Relaxed crystal structures

Ti2Ge3Si (C2221), relaxed in PBEsol:
{"group": "C222_1", "cell": {"a": 4.935, "b": 8.443, "c": 8.675}, "sites": [["Ti", "4a", 0.247, 0, 0], ["Ti", "4b", 0, 0.2485, 0.25], ["Ge", "4b", 0, 0.5818, 0.25], ["Ge", "8c", 0.2444, 0.1668, 0.5029], ["Si", "4b", 0, 0.9166, 0.25]]}
